Relaxed structures from a DFT study of SiIN(CH3)2 adsorbed on Si/Ti-terminated C54-TiSi2(131) (axes a < b < c)

They can include metastable forms and reference structures, such as a clean host or a free molecule. Learned potentials proposed many of the starting structures, and made any amorphous part.

A slab (C2H6INSi49Ti24), relaxed in rev-vdW-DF2 with the first 36 atoms held:
83
Lattice="11.2998 0 0 -0.3276 9.7828 0 0 0 25" pbc="T T F"
Ti 2.534 0.134 6.02
Si -0.004 1.211 6
Si 8.731 2.317 6.04
Ti 6.192 3.394 6.02
Si 3.653 4.472 6
Si 1.088 5.578 6.04
Ti 9.849 6.655 6.02
Si 7.311 7.733 6
Si 4.746 8.839 6.04
Si 6.667 0.95 6.575
Si 4.103 2.057 6.615
Ti 1.564 3.134 6.596
Si 10.325 4.211 6.575
Si 7.76 5.317 6.615
Ti 5.221 6.395 6.596
Si 2.682 7.472 6.575
Si 0.117 8.578 6.615
Ti 8.879 9.656 6.596
Si 4.083 0.167 8.302
Si 1.518 1.274 8.342
Ti 10.279 2.351 8.322
Si 7.74 3.428 8.302
Si 5.175 4.535 8.342
Ti 2.636 5.612 8.322
Si 0.098 6.689 8.302
Si 8.832 7.796 8.342
Ti 6.294 8.873 8.322
Si 8.189 1.013 8.918
Ti 5.651 2.09 8.898
Si 3.112 3.168 8.878
Si 0.547 4.274 8.918
Ti 9.308 5.351 8.898
Si 6.769 6.428 8.878
Si 4.204 7.535 8.918
Ti 1.666 8.612 8.898
Si 10.427 9.69 8.878
Si 0.512 2.384 10.619
Si 4.177 5.653 10.628
Si 7.84 8.898 10.622
Si 5.598 0.257 10.673
Ti 3.039 1.329 10.661
Si 9.26 3.511 10.675
Ti 6.705 4.586 10.674
Si 1.62 6.774 10.682
Ti 10.373 7.838 10.659
Ti 9.727 1.038 11.226
Si 7.198 2.153 11.202
Ti 2.084 4.298 11.205
Si 10.882 5.401 11.18
Si 3.245 8.67 11.187
Si 4.608 3.263 11.27
Si 8.274 6.514 11.285
Ti 5.744 7.561 11.252
Si 0.621 9.78 11.273
Ti 7.135 0.26 12.883
Si 4.645 1.311 12.866
Ti 10.812 3.539 12.885
Si 8.32 4.529 12.915
Ti 3.154 6.8 12.898
Si 0.692 7.796 12.892
Si 2.001 2.47 12.97
Si 5.63 5.703 12.975
Si 9.32 8.964 12.95
Ti 2.538 0.006 13.438
Ti 9.871 6.502 13.448
Si 0.012 1.028 13.459
Si 8.827 2.112 13.482
Si 3.596 4.319 13.481
Si 1.106 5.374 13.53
Si 7.362 7.516 13.476
Si 4.683 8.703 13.504
Ti 6.187 3.25 13.569
Si 7.373 1.127 15.168
N 6.494 2.674 15.682
H 4.677 1.579 15.883
H 8.212 3.903 15.947
C 5.24 2.358 16.417
C 7.251 3.704 16.439
H 4.609 3.259 16.483
H 6.667 4.638 16.48
I 8.486 0.323 17.297
H 5.475 2.003 17.436
H 7.444 3.355 17.467

A slab (C2H6INSi49Ti24), relaxed in rev-vdW-DF2 with the first 36 atoms held:
83
Lattice="11.2998 0 0 -0.3276 9.7828 0 0 0 25" pbc="T T F"
Ti 2.534 0.134 6.02
Si -0.004 1.211 6
Si 8.731 2.317 6.04
Ti 6.192 3.394 6.02
Si 3.653 4.472 6
Si 1.088 5.578 6.04
Ti 9.849 6.655 6.02
Si 7.311 7.733 6
Si 4.746 8.839 6.04
Si 6.667 0.95 6.575
Si 4.103 2.057 6.615
Ti 1.564 3.134 6.596
Si 10.325 4.211 6.575
Si 7.76 5.317 6.615
Ti 5.221 6.395 6.596
Si 2.682 7.472 6.575
Si 0.117 8.578 6.615
Ti 8.879 9.656 6.596
Si 4.083 0.167 8.302
Si 1.518 1.274 8.342
Ti 10.279 2.351 8.322
Si 7.74 3.428 8.302
Si 5.175 4.535 8.342
Ti 2.636 5.612 8.322
Si 0.098 6.689 8.302
Si 8.832 7.796 8.342
Ti 6.294 8.873 8.322
Si 8.189 1.013 8.918
Ti 5.651 2.09 8.898
Si 3.112 3.168 8.878
Si 0.547 4.274 8.918
Ti 9.308 5.351 8.898
Si 6.769 6.428 8.878
Si 4.204 7.535 8.918
Ti 1.666 8.612 8.898
Si 10.427 9.69 8.878
Si 0.508 2.392 10.642
Si 4.2 5.635 10.599
Si 1.648 6.728 10.609
Si 7.807 8.914 10.587
Si 5.583 0.268 10.692
Ti 3.045 1.337 10.663
Si 9.266 3.522 10.704
Ti 6.706 4.592 10.659
Ti 10.376 7.837 10.692
Ti 9.72 1.037 11.25
Si 7.224 2.155 11.189
Ti 2.118 4.282 11.173
Si 10.878 5.395 11.233
Ti 5.736 7.567 11.213
Si 3.236 8.672 11.177
Si 4.615 3.253 11.27
Si 8.26 6.535 11.28
Si 0.631 9.774 11.3
Ti 3.192 6.765 12.826
Si 0.769 7.725 12.824
Ti 7.095 0.28 12.884
Si 4.632 1.275 12.931
Si 8.261 4.597 12.854
Si 9.113 8.914 12.855
Si 1.954 2.481 13.017
Ti 10.747 3.626 13.043
Si 5.66 5.714 12.968
Si 11.185 1.106 13.453
Si 8.631 2.172 13.511
Ti 6.176 3.258 13.457
Si 3.636 4.278 13.485
Si 1.258 5.31 13.482
Si 4.706 8.642 13.507
Ti 9.895 6.579 13.587
Si 7.145 7.593 13.584
Ti 2.157 9.726 13.567
Si -0.216 8.861 14.714
N 1.406 9.294 15.59
H 1.977 7.245 15.711
I 10.02 4.793 15.76
H 1.195 1.54 15.972
C 1.994 8.153 16.331
C 1.69 0.699 16.475
H 3.042 8.376 16.589
H 2.717 1 16.741
H 1.425 7.961 17.258
H 1.139 0.471 17.405

A slab (C2H6INSi49Ti24), relaxed in rev-vdW-DF2 with the first 36 atoms held:
83
Lattice="11.2998 0 0 -0.3276 9.7828 0 0 0 25" pbc="T T F"
Ti 2.534 0.134 6.02
Si -0.004 1.211 6
Si 8.731 2.317 6.04
Ti 6.192 3.394 6.02
Si 3.653 4.472 6
Si 1.088 5.578 6.04
Ti 9.849 6.655 6.02
Si 7.311 7.733 6
Si 4.746 8.839 6.04
Si 6.667 0.95 6.575
Si 4.103 2.057 6.615
Ti 1.564 3.134 6.596
Si 10.325 4.211 6.575
Si 7.76 5.317 6.615
Ti 5.221 6.395 6.596
Si 2.682 7.472 6.575
Si 0.117 8.578 6.615
Ti 8.879 9.656 6.596
Si 4.083 0.167 8.302
Si 1.518 1.274 8.342
Ti 10.279 2.351 8.322
Si 7.74 3.428 8.302
Si 5.175 4.535 8.342
Ti 2.636 5.612 8.322
Si 0.098 6.689 8.302
Si 8.832 7.796 8.342
Ti 6.294 8.873 8.322
Si 8.189 1.013 8.918
Ti 5.651 2.09 8.898
Si 3.112 3.168 8.878
Si 0.547 4.274 8.918
Ti 9.308 5.351 8.898
Si 6.769 6.428 8.878
Si 4.204 7.535 8.918
Ti 1.666 8.612 8.898
Si 10.427 9.69 8.878
Si 0.508 2.391 10.642
Si 4.199 5.635 10.599
Si 1.647 6.728 10.609
Si 7.807 8.914 10.587
Si 5.583 0.267 10.691
Ti 3.045 1.337 10.663
Si 9.266 3.522 10.704
Ti 6.705 4.592 10.659
Ti 10.376 7.837 10.693
Si 7.223 2.155 11.189
Ti 2.118 4.282 11.173
Si 10.878 5.395 11.234
Ti 5.736 7.567 11.213
Si 3.236 8.672 11.177
Ti 9.72 1.037 11.25
Si 4.615 3.253 11.27
Si 8.26 6.535 11.279
Si 0.632 9.774 11.299
Ti 3.191 6.765 12.826
Si 0.768 7.726 12.825
Ti 7.095 0.28 12.884
Si 4.632 1.275 12.931
Si 8.261 4.598 12.855
Si 9.113 8.913 12.855
Si 1.954 2.481 13.017
Ti 10.747 3.625 13.044
Si 5.661 5.715 12.969
Si 11.185 1.105 13.453
Si 8.63 2.173 13.51
Ti 6.176 3.258 13.457
Si 3.636 4.278 13.485
Si 1.258 5.309 13.482
Si 4.707 8.642 13.507
Ti 9.895 6.579 13.587
Si 7.145 7.593 13.585
Ti 2.157 9.726 13.566
Si -0.215 8.862 14.716
N 1.409 9.294 15.589
H 1.979 7.245 15.71
I 10.019 4.791 15.759
H 1.199 1.541 15.971
C 1.998 8.153 16.329
C 1.694 0.699 16.474
H 3.047 8.376 16.585
H 2.721 1 16.739
H 1.431 7.962 17.257
H 1.144 0.471 17.404

A slab (C2H6INSi49Ti24), relaxed in rev-vdW-DF2 with the first 36 atoms held:
83
Lattice="11.2998 0 0 -0.3276 9.7828 0 0 0 25" pbc="T T F"
Ti 2.534 0.134 6.02
Si -0.004 1.211 6
Si 8.731 2.317 6.04
Ti 6.192 3.394 6.02
Si 3.653 4.472 6
Si 1.088 5.578 6.04
Ti 9.849 6.655 6.02
Si 7.311 7.733 6
Si 4.746 8.839 6.04
Si 6.667 0.95 6.575
Si 4.103 2.057 6.615
Ti 1.564 3.134 6.596
Si 10.325 4.211 6.575
Si 7.76 5.317 6.615
Ti 5.221 6.395 6.596
Si 2.682 7.472 6.575
Si 0.117 8.578 6.615
Ti 8.879 9.656 6.596
Si 4.083 0.167 8.302
Si 1.518 1.274 8.342
Ti 10.279 2.351 8.322
Si 7.74 3.428 8.302
Si 5.175 4.535 8.342
Ti 2.636 5.612 8.322
Si 0.098 6.689 8.302
Si 8.832 7.796 8.342
Ti 6.294 8.873 8.322
Si 8.189 1.013 8.918
Ti 5.651 2.09 8.898
Si 3.112 3.168 8.878
Si 0.547 4.274 8.918
Ti 9.308 5.351 8.898
Si 6.769 6.428 8.878
Si 4.204 7.535 8.918
Ti 1.666 8.612 8.898
Si 10.427 9.69 8.878
Si 0.531 2.365 10.598
Si 9.301 3.468 10.591
Si 4.149 5.657 10.582
Si 7.828 8.912 10.632
Si 5.594 0.277 10.704
Ti 3.047 1.332 10.687
Ti 6.704 4.593 10.687
Si 1.603 6.787 10.691
Ti 10.361 7.849 10.672
Ti 9.734 1.03 11.223
Si 7.225 2.164 11.208
Ti 2.084 4.297 11.196
Si 10.89 5.4 11.181
Ti 5.743 7.569 11.223
Si 3.238 8.675 11.169
Si 4.605 3.269 11.285
Si 8.276 6.514 11.322
Si 0.622 9.772 11.279
Ti 10.829 3.488 12.842
Si 8.461 4.41 12.806
Ti 7.122 0.329 12.907
Si 5.484 5.716 12.903
Ti 3.117 6.812 12.877
Si 0.674 7.79 12.91
Si 4.681 1.344 12.975
Si 1.978 2.454 12.962
Si 9.312 8.976 13.011
Ti 2.543 -0.001 13.447
Si -0.03 1.02 13.516
Si 3.527 4.322 13.509
Si 1.091 5.337 13.498
Si 7.202 7.735 13.507
Si 4.692 8.683 13.488
Si 8.816 2.051 13.572
Ti 6.235 3.366 13.565
Ti 9.845 6.469 13.586
Si 7.366 5.607 14.49
N 6.721 4.42 15.684
H 4.884 5.482 15.881
H 8.584 3.437 16
I 9.797 6.671 16.295
C 7.658 3.664 16.544
C 5.554 4.855 16.485
H 7.185 2.715 16.846
H 4.992 3.973 16.831
H 7.912 4.245 17.445
H 5.889 5.431 17.365

A slab (C2H6INSi49Ti24), relaxed in rev-vdW-DF2 with the first 36 atoms held:
83
Lattice="11.2998 0 0 -0.3276 9.7828 0 0 0 25" pbc="T T F"
Ti 2.534 0.134 6.02
Si -0.004 1.211 6
Si 8.731 2.317 6.04
Ti 6.192 3.394 6.02
Si 3.653 4.472 6
Si 1.088 5.578 6.04
Ti 9.849 6.655 6.02
Si 7.311 7.733 6
Si 4.746 8.839 6.04
Si 6.667 0.95 6.575
Si 4.103 2.057 6.615
Ti 1.564 3.134 6.596
Si 10.325 4.211 6.575
Si 7.76 5.317 6.615
Ti 5.221 6.395 6.596
Si 2.682 7.472 6.575
Si 0.117 8.578 6.615
Ti 8.879 9.656 6.596
Si 4.083 0.167 8.302
Si 1.518 1.274 8.342
Ti 10.279 2.351 8.322
Si 7.74 3.428 8.302
Si 5.175 4.535 8.342
Ti 2.636 5.612 8.322
Si 0.098 6.689 8.302
Si 8.832 7.796 8.342
Ti 6.294 8.873 8.322
Si 8.189 1.013 8.918
Ti 5.651 2.09 8.898
Si 3.112 3.168 8.878
Si 0.547 4.274 8.918
Ti 9.308 5.351 8.898
Si 6.769 6.428 8.878
Si 4.204 7.535 8.918
Ti 1.666 8.612 8.898
Si 10.427 9.69 8.878
Ti 3.067 1.31 10.644
Si 0.531 2.373 10.62
Si 4.167 5.645 10.618
Si 7.839 8.917 10.635
Si 5.609 0.252 10.68
Si 9.241 3.517 10.668
Ti 6.695 4.596 10.665
Si 1.618 6.775 10.682
Ti 10.362 7.846 10.681
Si 7.223 2.152 11.187
Ti 2.087 4.296 11.211
Si 10.859 5.412 11.19
Ti 5.738 7.56 11.185
Si 3.244 8.659 11.177
Ti 9.732 1.048 11.278
Si 4.604 3.257 11.266
Si 8.267 6.524 11.271
Si 0.642 9.766 11.277
Ti 7.136 0.277 12.897
Si 4.678 1.27 12.885
Si 2.015 2.44 12.942
Ti 10.793 3.507 12.859
Si 8.287 4.592 12.896
Ti 3.161 6.796 12.88
Si 0.68 7.783 12.933
Si 5.65 5.744 12.978
Si 9.284 8.956 12.971
Ti 6.183 3.274 13.439
Si 3.653 4.285 13.441
Ti 2.234 9.759 13.444
Si 0.084 0.978 13.477
Si 8.622 2.211 13.485
Si 1.192 5.348 13.493
Si 7.22 7.586 13.464
Si 4.774 8.618 13.525
Ti 9.845 6.514 13.598
Si 0.034 3.926 15.12
I 9.874 6.708 16.263
H 2.371 4.93 16.486
N 0.656 3.725 16.695
H 10.321 2.477 17.184
C 1.754 4.485 17.278
C 11.119 3.046 17.683
H 2.387 3.817 17.887
H 1.374 5.295 17.928
H 0.43 2.341 18.271
H 10.652 3.771 18.375
